Relaxed point defects in Mg4TeSe3 (P-6m2)

Each is one defect in a periodic cell, named by the atoms that it adds and removes. Nearby atoms may have rearranged, and its site needn't be the most stable one. Unless it was free, the lattice is the bulk crystal's, which may come from another functional.

One Se vacancy (Mg28Se20Te7, charge +2), loosely relaxed in r2SCAN:
55
Lattice="-7.8736 -6.8188 0 -9.8421 3.4094 0 0 0 -13.1026" pbc="T T T"
Te -9.842 -1.128 -13.092
Te -7.823 -4.565 -12.976
Te -13.802 -1.158 -12.98
Te -7.872 2.325 -12.967
Mg -13.508 -3.559 -11.469
Mg -5.905 -3.113 -11.469
Mg -0.251 -0.149 -11.463
Mg -3.931 -0.001 -11.372
Mg -9.827 -3.401 -11.345
Mg -11.803 -0.011 -11.342
Mg -7.881 0.001 -11.345
Se -9.802 -5.722 -9.742
Se -11.829 -2.313 -9.731
Se -7.842 -2.28 -9.733
Se -3.987 -2.298 -9.74
Se -9.861 1.169 -9.732
Se -5.885 1.178 -9.742
Mg -9.803 -3.415 -8.126
Mg -11.827 -0.034 -8.124
Mg -7.885 0.03 -8.125
Mg -3.932 -0.006 -8.124
Mg -13.53 -3.552 -8.012
Mg -5.904 -3.132 -8.013
Mg -0.239 -0.145 -8.016
Se -7.801 -4.568 -6.658
Se -7.877 2.342 -6.66
Se -13.82 -1.174 -6.648
Se -9.836 -1.135 -6.57
Se -11.723 -4.57 -6.503
Se -2.028 -1.194 -6.502
Se -5.919 -1.054 -6.507
Mg -9.792 -3.399 -4.951
Mg -11.823 -0.055 -4.951
Mg -7.91 0.03 -4.951
Mg -17.695 -3.396 -4.924
Mg -13.796 -3.397 -4.922
Mg -5.903 -3.438 -4.923
Mg -3.937 -0.001 -4.941
Se -9.803 -5.681 -3.378
Se -11.823 -2.274 -3.372
Se -7.874 -2.295 -3.376
Se -3.952 -2.315 -3.379
Se -9.834 1.142 -3.374
Se -5.94 1.163 -3.377
Se -15.745 -2.281 -3.336
Mg -3.939 -0.002 -1.867
Mg -7.868 -6.811 -1.766
Mg -13.779 -3.413 -1.763
Mg -9.759 -3.391 -1.793
Mg -5.896 -3.412 -1.766
Mg -11.832 -0.079 -1.792
Mg -7.927 0.056 -1.791
Te -11.712 -4.576 -0.103
Te -2.033 -1.189 -0.101
Te -5.909 -1.043 -0.095

One Se vacancy (Mg28Se20Te7, charge -2, atomic moments summing to 0.6 μB), loosely relaxed in r2SCAN:
55
Lattice="-7.8736 -6.8188 0 -9.8421 3.4094 0 0 0 -13.1026" pbc="T T T"
Te -1.907 -1.105 -13.057
Te -11.846 -4.519 -13.033
Te -5.884 -1.194 -13.036
Mg -9.856 -3.394 -11.315
Mg -17.412 -3.29 -11.275
Mg -14.066 -3.328 -11.271
Mg -11.816 0.022 -11.312
Mg -7.859 0.013 -11.312
Mg -3.897 -0.001 -11.297
Mg -5.928 -3.633 -11.228
Se -9.739 -5.637 -9.725
Se -11.917 -2.225 -9.74
Se -7.981 -2.209 -9.72
Se -3.866 -2.217 -9.715
Se -5.894 1.127 -9.724
Se -9.81 1.175 -9.729
Mg -5.913 -3.625 -8.281
Mg -14.109 -3.284 -8.256
Mg -9.891 -3.383 -8.157
Mg -17.455 -3.299 -8.225
Mg -11.799 0.039 -8.156
Mg -3.89 0.007 -8.151
Mg -7.858 0.001 -8.15
Se -11.811 -4.545 -6.572
Se -5.887 -1.163 -6.574
Se -1.932 -1.11 -6.554
Se -7.886 -4.534 -6.509
Se -13.756 -1.127 -6.514
Se -9.849 -1.133 -6.539
Se -7.86 2.205 -6.46
Mg -13.752 -3.431 -4.998
Mg -9.878 -3.443 -4.968
Mg -5.891 -3.41 -5.007
Mg -11.801 0.032 -4.967
Mg -7.833 -0.05 -4.962
Mg -3.935 -0.011 -4.976
Mg -9.843 3.394 -4.983
Se -9.862 -5.716 -3.365
Se -15.737 -2.283 -3.389
Se -11.807 -2.297 -3.368
Se -7.867 -2.28 -3.386
Se -3.942 -2.272 -3.366
Se -9.867 1.109 -3.379
Se -5.861 1.107 -3.369
Mg -13.772 -3.421 -1.778
Mg -9.899 -3.439 -1.765
Mg -5.902 -3.418 -1.774
Mg -7.825 -0.08 -1.784
Mg -11.795 0.04 -1.756
Mg -9.831 3.398 -1.787
Mg -3.937 -0.009 -1.711
Te -7.897 -4.534 -0.083
Te -13.765 -1.137 -0.058
Te -7.865 2.195 -0.142
Te -9.841 -1.142 -0.008

One Se vacancy (Mg28Se20Te7, charge +1, atomic moments summing to 0.2 μB), loosely relaxed in r2SCAN:
55
Lattice="-7.8736 -6.8188 0 -9.8421 3.4094 0 0 0 -13.1026" pbc="T T T"
Te -7.832 -4.573 -13.051
Te -13.802 -1.157 -13.046
Te -7.876 2.323 -13.04
Mg -13.667 -3.473 -11.386
Mg -5.904 -3.3 -11.385
Mg -0.098 -0.06 -11.386
Mg -3.928 -0.009 -11.357
Mg -9.827 -3.411 -11.344
Mg -11.811 -0.003 -11.341
Mg -7.869 0.007 -11.345
Se -9.812 -5.715 -9.741
Se -11.821 -2.286 -9.734
Se -7.866 -2.28 -9.735
Se -3.956 -2.288 -9.737
Se -9.846 1.162 -9.735
Se -5.885 1.152 -9.741
Mg -13.667 -3.477 -8.085
Mg -9.822 -3.418 -8.135
Mg -5.9 -3.288 -8.085
Mg -0.11 -0.065 -8.084
Mg -11.82 -0.009 -8.133
Mg -7.871 0.018 -8.134
Mg -3.931 -0.007 -8.128
Se -7.829 -4.554 -6.608
Se -13.797 -1.158 -6.602
Se -9.836 -1.133 -6.565
Se -7.876 2.314 -6.612
Se -11.778 -4.546 -6.533
Se -1.981 -1.154 -6.529
Se -5.911 -1.112 -6.537
Mg -9.819 -3.407 -4.955
Mg -11.816 -0.024 -4.956
Mg -7.89 0.015 -4.956
Mg -3.936 -0.002 -4.952
Mg -17.702 -3.399 -4.941
Mg -13.795 -3.402 -4.942
Mg -5.902 -3.429 -4.943
Se -9.826 -5.688 -3.375
Se -11.824 -2.279 -3.371
Se -7.873 -2.286 -3.372
Se -3.951 -2.295 -3.377
Se -9.839 1.139 -3.374
Se -5.919 1.147 -3.373
Se -15.748 -2.279 -3.35
Mg -17.705 -3.404 -1.776
Mg -13.782 -3.411 -1.768
Mg -9.804 -3.41 -1.784
Mg -5.9 -3.417 -1.772
Mg -11.824 -0.033 -1.784
Mg -7.891 0.028 -1.782
Mg -3.937 -0.004 -1.815
Te -11.768 -4.557 -0.037
Te -9.841 -1.127 -0.002
Te -5.897 -1.113 -0.037
Te -1.974 -1.143 -0.046

One Se vacancy (Mg28Se20Te7, charge -1, atomic moments summing to 0.3 μB), relaxed in r2SCAN:
55
Lattice="-7.8736 -6.8188 0 -9.8421 3.4094 0 0 0 -13.1026" pbc="T T T"
Te -11.842 -4.519 -13.056
Te -5.886 -1.177 -13.057
Te -1.923 -1.111 -13.068
Mg -5.927 -3.642 -11.329
Mg -9.847 -3.417 -11.33
Mg -17.527 -3.274 -11.313
Mg -13.943 -3.302 -11.303
Mg -11.805 0.013 -11.334
Mg -7.855 0.002 -11.327
Mg -3.923 -0.008 -11.319
Se -9.774 -5.692 -9.726
Se -7.889 -2.329 -9.728
Se -3.946 -2.324 -9.729
Se -11.862 -2.24 -9.743
Se -9.797 1.194 -9.734
Se -5.918 1.162 -9.731
Mg -5.898 -3.6 -8.178
Mg -17.535 -3.343 -8.161
Mg -13.991 -3.307 -8.171
Mg -11.797 0.02 -8.151
Mg -9.87 -3.416 -8.15
Mg -7.856 -0.014 -8.142
Mg -3.926 -0.015 -8.144
Se -11.82 -4.544 -6.572
Se -5.887 -1.163 -6.576
Se -9.841 -1.137 -6.558
Se -1.942 -1.125 -6.568
Se -7.88 -4.538 -6.519
Se -13.752 -1.118 -6.507
Se -7.858 2.216 -6.471
Mg -13.766 -3.422 -4.97
Mg -9.871 -3.424 -4.966
Mg -5.897 -3.407 -4.975
Mg -11.797 0.031 -4.96
Mg -7.847 -0.036 -4.952
Mg -3.935 -0.004 -4.967
Mg -9.841 3.402 -4.968
Se -9.86 -5.704 -3.38
Se -15.745 -2.278 -3.38
Se -11.809 -2.286 -3.376
Se -7.869 -2.263 -3.388
Se -3.945 -2.261 -3.371
Se -9.858 1.129 -3.366
Se -5.882 1.125 -3.352
Mg -17.706 -3.403 -1.783
Mg -13.78 -3.407 -1.776
Mg -9.896 -3.414 -1.79
Mg -5.906 -3.409 -1.786
Mg -11.787 0.04 -1.772
Mg -7.839 -0.036 -1.77
Mg -3.933 -0.001 -1.734
Te -7.919 -4.512 -0.108
Te -13.746 -1.115 -0.073
Te -7.865 2.256 -0.058
Te -9.83 -1.134 -0.003

One Se vacancy (Mg28Se20Te7, charge -3, atomic moments summing to 0.3 μB), relaxed in r2SCAN:
55
Lattice="-7.8736 -6.8188 0 -9.8421 3.4094 0 0 0 -13.1026" pbc="T T T"
Te -9.834 -1.144 -13.098
Te -11.871 -4.511 -12.998
Te -5.878 -1.207 -13.016
Te -1.889 -1.093 -13.026
Mg -5.94 -3.762 -11.263
Mg -9.86 -3.393 -11.305
Mg -14.166 -3.262 -11.293
Mg -17.304 -3.224 -11.294
Mg -11.814 0.027 -11.305
Mg -7.857 0.02 -11.301
Mg -3.898 -0.001 -11.278
Se -9.704 -5.621 -9.722
Se -11.954 -2.206 -9.736
Se -7.983 -2.23 -9.715
Se -3.888 -2.242 -9.714
Se -5.908 1.136 -9.712
Se -9.784 1.203 -9.722
Mg -5.929 -3.785 -8.303
Mg -14.25 -3.212 -8.285
Mg -9.897 -3.383 -8.151
Mg -17.34 -3.23 -8.243
Mg -11.795 0.045 -8.157
Mg -7.855 -0.007 -8.145
Mg -3.889 -0.001 -8.146
Se -11.796 -4.553 -6.563
Se -5.878 -1.164 -6.566
Se -1.931 -1.119 -6.558
Se -13.725 -1.114 -6.467
Se -9.854 -1.137 -6.543
Se -7.918 -4.515 -6.449
Se -7.853 2.163 -6.4
Mg -13.741 -3.445 -5.012
Mg -9.89 -3.446 -4.96
Mg -5.883 -3.404 -5.019
Mg -7.816 -0.071 -4.959
Mg -11.796 0.044 -4.964
Mg -3.929 -0.014 -4.976
Mg -9.85 3.39 -4.996
Se -9.871 -5.728 -3.357
Se -15.736 -2.286 -3.405
Se -11.802 -2.315 -3.37
Se -7.854 -2.264 -3.389
Se -3.945 -2.254 -3.362
Se -9.885 1.112 -3.378
Se -5.837 1.1 -3.357
Mg -13.777 -3.42 -1.785
Mg -9.948 -3.432 -1.764
Mg -5.901 -3.416 -1.788
Mg -7.808 -0.116 -1.785
Mg -11.769 0.078 -1.756
Mg -9.831 3.403 -1.794
Mg -3.932 -0.005 -1.686
Te -7.94 -4.504 -0.153
Te -7.865 2.155 -0.206
Te -13.731 -1.102 -0.124

One Te vacancy (Mg28Se21Te6, charge +2), loosely relaxed in r2SCAN:
55
Lattice="-7.8736 -6.8188 0 -9.8421 3.4094 0 0 0 -13.1026" pbc="T T T"
Mg -13.758 -3.406 -11.315
Mg -11.812 0.008 -11.322
Mg -7.885 0.016 -11.316
Mg -3.949 -0.013 -11.315
Mg -10.004 -3.328 -11.179
Mg -5.759 -3.314 -11.182
Mg -9.832 3.235 -11.18
Se -9.807 -5.662 -9.799
Se -15.798 -2.251 -9.804
Se -7.88 -2.325 -9.806
Se -5.91 1.131 -9.757
Se -11.87 -2.25 -9.702
Se -3.896 -2.241 -9.702
Se -9.837 1.076 -9.705
Mg -7.877 -6.807 -8.111
Mg -13.804 -3.421 -8.133
Mg -9.832 -3.416 -8.11
Mg -5.917 -3.416 -8.11
Mg -11.81 0.003 -8.111
Mg -7.851 -0.014 -8.131
Mg -3.936 0.026 -8.132
Se -11.8 -4.553 -6.554
Se -7.873 -4.544 -6.554
Se -13.8 -1.138 -6.553
Se -9.821 -1.148 -6.556
Se -5.915 -1.136 -6.551
Se -1.959 -1.111 -6.552
Se -7.867 2.29 -6.553
Mg -7.876 -6.806 -4.995
Mg -13.802 -3.422 -4.976
Mg -9.833 -3.416 -4.998
Mg -5.917 -3.418 -4.995
Mg -11.811 0.001 -4.997
Mg -7.852 -0.015 -4.974
Mg -3.934 0.026 -4.973
Se -11.87 -2.253 -3.406
Se -3.896 -2.244 -3.405
Se -9.838 1.074 -3.402
Se -9.812 -5.661 -3.309
Se -15.794 -2.251 -3.303
Se -7.88 -2.327 -3.299
Se -5.911 1.131 -3.349
Mg -10.003 -3.328 -1.929
Mg -5.761 -3.314 -1.924
Mg -9.832 3.234 -1.929
Mg -13.76 -3.408 -1.792
Mg -11.813 0.007 -1.786
Mg -7.884 0.017 -1.79
Mg -3.951 -0.015 -1.791
Te -11.715 -4.546 -0.005
Te -9.82 -1.222 -0.004
Te -5.969 -1.212 -0.001
Te -13.866 -1.109 -0.005
Te -1.889 -1.054 -0.002
Te -7.896 2.372 -0.001

One Te vacancy (Mg28Se21Te6, charge -2), loosely relaxed in r2SCAN:
55
Lattice="-7.8736 -6.8188 0 -9.8421 3.4094 0 0 0 -13.1026" pbc="T T T"
Mg -6.357 -3.668 -11.459
Mg -7.858 -6.325 -11.423
Mg -9.409 -3.683 -11.44
Mg -13.693 -3.392 -11.325
Mg -3.959 -0.07 -11.322
Mg -11.818 0.011 -11.324
Mg -7.923 0.05 -11.33
Se -9.858 1.14 -9.756
Se -5.912 1.128 -9.756
Se -11.808 -2.276 -9.746
Se -3.937 -2.285 -9.737
Se -9.896 -5.729 -9.623
Se -15.69 -2.311 -9.627
Se -7.883 -2.217 -9.629
Mg -9.861 -3.4 -8.17
Mg -5.891 -3.407 -8.177
Mg -11.811 0 -8.16
Mg -9.844 3.383 -8.162
Mg -13.726 -3.397 -8.143
Mg -3.956 -0.058 -8.139
Mg -7.917 0.038 -8.146
Se -11.836 -4.532 -6.552
Se -7.878 -4.545 -6.555
Se -13.764 -1.11 -6.552
Se -9.873 -1.134 -6.562
Se -5.885 -1.121 -6.556
Se -7.876 2.244 -6.552
Se -1.957 -1.157 -6.545
Mg -13.733 -3.392 -4.966
Mg -7.924 0.043 -4.968
Mg -3.96 -0.049 -4.962
Mg -9.871 -3.397 -4.935
Mg -5.898 -3.404 -4.948
Mg -11.815 -0.001 -4.947
Mg -9.852 3.386 -4.922
Se -9.898 -5.716 -3.469
Se -15.702 -2.306 -3.48
Se -7.893 -2.203 -3.491
Se -11.821 -2.266 -3.363
Se -3.955 -2.283 -3.358
Se -9.864 1.132 -3.361
Se -5.91 1.134 -3.355
Mg -13.693 -3.389 -1.782
Mg -3.96 -0.063 -1.784
Mg -11.818 0.015 -1.784
Mg -7.928 0.055 -1.784
Mg -9.382 -3.661 -1.659
Mg -6.311 -3.62 -1.695
Mg -7.845 -6.261 -1.632
Te -11.674 -4.589 -0.003
Te -9.823 -1.245 -0.003
Te -6.011 -1.229 -0.002
Te -13.892 -1.101 -0.003
Te -1.875 -1.046 -0.007
Te -7.863 2.408 -0.009

One Te vacancy (Mg28Se21Te6, charge +1, atomic moments summing to 0.2 μB), loosely relaxed in r2SCAN:
55
Lattice="-7.8736 -6.8188 0 -9.8421 3.4094 0 0 0 -13.1026" pbc="T T T"
Mg -7.86 -6.803 -11.291
Mg -13.736 -3.403 -11.318
Mg -9.839 -3.422 -11.286
Mg -5.927 -3.409 -11.29
Mg -11.817 0.015 -11.323
Mg -7.898 0.03 -11.321
Mg -3.956 -0.03 -11.316
Se -9.824 -5.681 -9.771
Se -15.77 -2.259 -9.77
Se -7.883 -2.296 -9.772
Se -11.822 -2.275 -9.735
Se -3.942 -2.27 -9.73
Se -9.844 1.132 -9.74
Se -5.907 1.13 -9.75
Mg -7.876 -6.813 -8.138
Mg -13.774 -3.415 -8.138
Mg -9.835 -3.415 -8.136
Mg -5.912 -3.417 -8.134
Mg -11.809 0.003 -8.138
Mg -7.87 0.014 -8.136
Mg -3.949 -0.001 -8.134
Se -11.794 -4.543 -6.554
Se -7.871 -4.544 -6.554
Se -13.779 -1.138 -6.552
Se -9.83 -1.136 -6.556
Se -1.968 -1.126 -6.551
Se -7.875 2.291 -6.552
Se -5.914 -1.146 -6.549
Mg -7.876 -6.81 -4.972
Mg -13.774 -3.42 -4.969
Mg -9.834 -3.417 -4.973
Mg -5.913 -3.419 -4.973
Mg -11.811 0.002 -4.973
Mg -7.869 0.01 -4.969
Mg -3.948 0 -4.971
Se -11.826 -2.274 -3.373
Se -3.94 -2.27 -3.38
Se -9.843 1.125 -3.371
Se -5.91 1.128 -3.353
Se -9.826 -5.68 -3.333
Se -15.772 -2.26 -3.329
Se -7.885 -2.302 -3.326
Mg -13.74 -3.406 -1.786
Mg -9.857 -3.414 -1.828
Mg -5.908 -3.398 -1.823
Mg -11.818 0.013 -1.785
Mg -7.897 0.03 -1.783
Mg -3.957 -0.032 -1.789
Mg -9.828 3.401 -1.826
Te -11.735 -4.565 -0.003
Te -9.831 -1.201 -0.005
Te -5.969 -1.183 -0.002
Te -13.85 -1.123 -0.005
Te -1.917 -1.064 -0.006
Te -7.864 2.355 0

One Te vacancy (Mg28Se21Te6, charge -1, atomic moments summing to 0.3 μB), loosely relaxed in r2SCAN:
55
Lattice="-7.8736 -6.8188 0 -9.8421 3.4094 0 0 0 -13.1026" pbc="T T T"
Te -9.841 -1.217 -13.101
Mg -6.284 -3.63 -11.473
Mg -7.865 -6.459 -11.412
Mg -9.506 -3.626 -11.442
Mg -13.7 -3.389 -11.326
Mg -3.957 -0.07 -11.319
Mg -11.821 0.015 -11.313
Mg -7.921 0.046 -11.331
Se -9.853 1.148 -9.758
Se -9.862 -5.705 -9.685
Se -15.729 -2.287 -9.689
Se -11.81 -2.276 -9.745
Se -7.882 -2.258 -9.7
Se -3.941 -2.284 -9.736
Se -5.909 1.128 -9.747
Mg -9.854 -3.402 -8.169
Mg -5.898 -3.406 -8.178
Mg -11.813 0.004 -8.155
Mg -9.841 3.394 -8.155
Mg -13.736 -3.394 -8.145
Mg -3.95 -0.05 -8.14
Mg -7.911 0.032 -8.148
Se -11.819 -4.549 -6.552
Se -7.877 -4.545 -6.554
Se -13.772 -1.118 -6.553
Se -9.858 -1.135 -6.564
Se -5.908 -1.121 -6.555
Se -7.862 2.266 -6.552
Se -1.958 -1.143 -6.543
Mg -13.738 -3.392 -4.963
Mg -5.904 -3.407 -4.956
Mg -11.811 -0.001 -4.952
Mg -7.919 0.033 -4.964
Mg -3.955 -0.043 -4.962
Mg -9.861 -3.404 -4.937
Mg -9.847 3.393 -4.92
Se -9.863 -5.694 -3.406
Se -15.733 -2.283 -3.416
Se -11.816 -2.27 -3.364
Se -3.958 -2.286 -3.361
Se -7.888 -2.246 -3.421
Se -9.856 1.134 -3.361
Se -5.909 1.132 -3.361
Mg -13.698 -3.388 -1.781
Mg -3.96 -0.063 -1.787
Mg -11.813 0.014 -1.796
Mg -7.927 0.05 -1.781
Mg -9.48 -3.606 -1.656
Mg -6.2 -3.562 -1.709
Mg -7.852 -6.359 -1.623
Te -11.701 -4.594 -0.002
Te -5.994 -1.214 -0.002
Te -13.868 -1.088 -0.004
Te -1.898 -1.073 -0.011
Te -7.857 2.381 -0.007

One interstitial Se atom (Mg28Se22Te7, charge -2), relaxed in r2SCAN:
57
Lattice="-7.8736 -6.8188 0 -9.8421 3.4094 0 0 0 -13.1026" pbc="T T T"
Te -7.844 -4.559 -13.062
Te -9.821 -1.179 -13.082
Te -5.866 -1.097 -13.082
Te -1.993 -1.106 -13.094
Te -7.921 2.3 -13.081
Mg -13.748 -3.429 -11.57
Mg -5.857 -3.371 -11.468
Mg -11.798 0.002 -11.547
Mg -7.874 0.006 -11.302
Mg -9.768 -3.444 -11.202
Mg -0.041 -0.025 -11.202
Mg -3.953 0.081 -11.219
Se -13.728 -1.183 -10.448
Se -7.712 -2.257 -9.773
Se -9.933 0.98 -9.767
Se -6.001 1.307 -9.779
Se -9.843 -5.709 -9.726
Se -3.968 -1.771 -9.401
Se -11.34 -2.594 -9.337
Se -16.243 -2.44 -9.325
Mg -13.853 -3.177 -8.406
Mg -11.956 -0.177 -8.377
Mg -5.764 -3.41 -8.29
Mg -9.46 -3.505 -8.058
Mg -7.89 -0.003 -8.108
Mg -4.055 0.33 -8.08
Mg -10.079 3.127 -8.065
Se -13.778 -1.134 -6.574
Se -9.77 -1.121 -6.483
Se -5.967 -1.089 -6.491
Se -7.902 2.201 -6.493
Se -11.814 -4.578 -6.388
Se -7.881 -4.528 -6.361
Se -1.966 -1.136 -6.407
Mg -13.826 -3.456 -5.067
Mg -11.757 -0.026 -5.061
Mg -9.831 -3.404 -4.951
Mg -5.913 -3.349 -5.028
Mg -7.885 0 -4.96
Mg -3.96 0.014 -4.957
Mg -9.857 3.375 -4.952
Se -15.805 -2.316 -3.482
Se -11.755 -2.302 -3.483
Se -3.949 -2.208 -3.486
Se -9.842 -5.687 -3.267
Se -7.89 -2.243 -3.294
Se -9.819 1.131 -3.31
Se -5.934 1.112 -3.305
Mg -13.782 -3.47 -1.919
Mg -5.974 -3.367 -1.9
Mg -11.736 0.036 -1.915
Mg -7.866 -6.789 -1.779
Mg -9.835 -3.406 -1.784
Mg -3.932 -0.021 -1.791
Mg -7.874 0.009 -1.741
Te -13.775 -1.114 -0.598
Te -11.754 -4.534 -0.009

One interstitial Te atom (Mg28Se21Te8, charge -2), loosely relaxed in r2SCAN:
57
Lattice="-7.8736 -6.8188 0 -9.8421 3.4094 0 0 0 -13.1026" pbc="T T T"
Te -7.889 -4.574 -13.094
Te -9.805 -1.203 -13.099
Te -5.861 -1.068 -13.097
Te -7.957 2.287 -13.095
Mg -13.766 -3.595 -11.578
Mg -11.615 0.115 -11.556
Mg -6.026 -3.302 -11.525
Mg -7.87 0.003 -11.305
Mg -9.806 -3.443 -11.195
Mg -0.019 0.002 -11.193
Mg -3.935 0.053 -11.207
Te -13.721 -1.143 -10.51
Se -7.724 -2.244 -9.767
Se -6.006 1.283 -9.762
Se -9.826 -5.704 -9.734
Se -9.895 0.993 -9.746
Se -11.335 -2.629 -9.282
Se -16.257 -2.448 -9.277
Se -3.943 -1.713 -9.327
Mg -5.74 -3.389 -8.285
Mg -13.868 -3.224 -8.336
Mg -11.914 -0.173 -8.321
Mg -9.426 -3.518 -8.06
Mg -7.876 -0.006 -8.093
Mg -4.04 0.386 -8.071
Mg -10.097 3.127 -8.052
Se -13.777 -1.133 -6.537
Se -9.768 -1.112 -6.484
Se -5.978 -1.091 -6.484
Se -7.893 2.195 -6.489
Se -11.829 -4.575 -6.365
Se -7.882 -4.524 -6.351
Se -1.954 -1.142 -6.39
Mg -13.836 -3.444 -5.044
Mg -9.83 -3.399 -4.962
Mg -5.907 -3.351 -5.026
Mg -11.761 -0.032 -5.041
Mg -7.886 -0.003 -4.958
Mg -3.968 0.008 -4.967
Mg -9.858 3.37 -4.957
Se -15.831 -2.332 -3.496
Se -11.738 -2.312 -3.494
Se -3.953 -2.189 -3.499
Se -9.847 -5.689 -3.283
Se -7.893 -2.243 -3.3
Se -9.821 1.122 -3.31
Se -5.942 1.109 -3.305
Mg -13.792 -3.489 -1.924
Mg -5.987 -3.365 -1.912
Mg -11.735 0.034 -1.915
Mg -7.872 -6.789 -1.812
Mg -9.855 -3.415 -1.817
Mg -7.878 0.002 -1.753
Mg -3.93 -0.022 -1.821
Te -13.785 -1.131 -0.687
Te -11.747 -4.553 -0.022
Te -1.985 -1.08 -0.015

One interstitial Mg atom (Mg29Se21Te7, charge +2), loosely relaxed in r2SCAN:
57
Lattice="-7.8736 -6.8188 0 -9.8421 3.4094 0 0 0 -13.1026" pbc="T T T"
Te -13.766 -1.163 -12.816
Mg -13.766 -3.691 -11.438
Mg -9.815 -3.474 -11.402
Mg -6.124 -3.304 -11.436
Mg -7.874 -0.016 -11.362
Mg -3.907 0.015 -11.398
Mg -0.043 -0.013 -11.394
Mg -11.582 0.094 -11.437
Se -9.844 -5.707 -9.752
Se -11.708 -2.384 -9.736
Se -15.885 -2.34 -9.729
Se -7.919 -2.28 -9.744
Se -3.938 -2.163 -9.721
Se -9.816 1.135 -9.742
Se -5.899 1.073 -9.74
Mg -13.782 -1.164 -9.64
Mg -9.828 -3.476 -8.094
Mg -7.877 -0.017 -8.116
Mg -3.907 0.014 -8.091
Mg -0.047 -0.007 -8.092
Mg -13.781 -3.72 -8.023
Mg -6.148 -3.279 -8.033
Mg -11.565 0.121 -8.025
Se -13.771 -1.156 -6.788
Se -11.795 -4.582 -6.517
Se -7.895 -4.564 -6.516
Se -9.812 -1.169 -6.529
Se -5.908 -1.126 -6.526
Se -1.957 -1.131 -6.516
Se -7.894 2.239 -6.528
Mg -13.794 -3.448 -4.923
Mg -9.829 -3.427 -4.927
Mg -5.916 -3.417 -4.93
Mg -11.79 -0.028 -4.93
Mg -7.876 -0.021 -4.935
Mg -3.951 -0.012 -4.926
Mg -9.843 3.374 -4.926
Se -9.844 -5.714 -3.38
Se -15.711 -2.276 -3.369
Se -11.855 -2.276 -3.367
Se -7.874 -2.291 -3.373
Se -3.94 -2.348 -3.37
Se -9.846 1.109 -3.369
Se -5.916 1.108 -3.367
Mg -13.797 -3.422 -1.767
Mg -9.816 -3.432 -1.83
Mg -5.884 -3.417 -1.77
Mg -11.809 -0.045 -1.767
Mg -7.874 -0.017 -1.804
Mg -3.946 -0.007 -1.823
Mg -9.848 3.364 -1.824
Te -11.779 -4.555 -0.068
Te -7.878 -4.587 -0.072
Te -1.963 -1.14 -0.059
Te -9.815 -1.176 -0.038
Te -5.899 -1.123 -0.033
Te -7.9 2.25 -0.028

Se in place of one Mg atom (Mg27Se22Te7, charge +2), loosely relaxed in r2SCAN:
56
Lattice="-7.8736 -6.8188 0 -9.8421 3.4094 0 0 0 -13.1026" pbc="T T T"
Te -9.782 -1.201 -13.074
Te -7.885 -4.409 -12.995
Te -2.051 -1.178 -13.002
Te -7.788 2.245 -13.015
Se -9.853 3.393 -11.824
Mg -9.915 -3.43 -11.183
Mg -5.834 -3.385 -11.19
Mg -13.756 -3.34 -11.201
Mg -11.767 -0.059 -11.182
Mg -7.877 -0.073 -11.18
Mg -3.993 0.055 -11.181
Se -9.901 -5.664 -9.698
Se -15.695 -2.251 -9.714
Se -11.819 -2.281 -9.676
Se -7.861 -2.305 -9.691
Se -3.92 -2.259 -9.688
Se -9.838 1.058 -9.692
Se -5.939 1.137 -9.689
Mg -9.836 3.395 -8.337
Mg -13.801 -3.408 -8.1
Mg -9.832 -3.429 -8.094
Mg -5.871 -3.423 -8.112
Mg -11.796 0.005 -8.093
Mg -7.89 -0.035 -8.104
Mg -3.951 0.025 -8.11
Se -7.855 -4.555 -6.565
Se -1.961 -1.118 -6.572
Se -7.882 2.267 -6.566
Se -11.82 -4.549 -6.509
Se -9.836 -1.153 -6.503
Se -13.768 -1.122 -6.504
Se -5.899 -1.135 -6.523
Mg -9.836 3.408 -5.131
Mg -13.806 -3.436 -5.009
Mg -9.801 -3.419 -5.004
Mg -5.919 -3.402 -5
Mg -11.815 0.042 -5.003
Mg -7.863 0.01 -4.997
Mg -3.927 -0.023 -5.003
Se -9.86 -5.688 -3.364
Se -15.746 -2.258 -3.365
Se -11.806 -2.274 -3.423
Se -9.836 1.129 -3.361
Se -7.865 -2.319 -3.346
Se -3.889 -2.247 -3.34
Se -5.965 1.173 -3.338
Mg -7.87 -6.804 -2.028
Mg -9.949 -3.422 -1.858
Mg -5.808 -3.377 -1.864
Mg -13.723 -3.291 -1.867
Mg -11.734 -0.092 -1.861
Mg -7.901 -0.1 -1.862
Mg -4.018 0.09 -1.877
Te -11.898 -4.539 -0.001
Te -13.726 -1.054 -0.014
Te -5.874 -1.127 -0.015
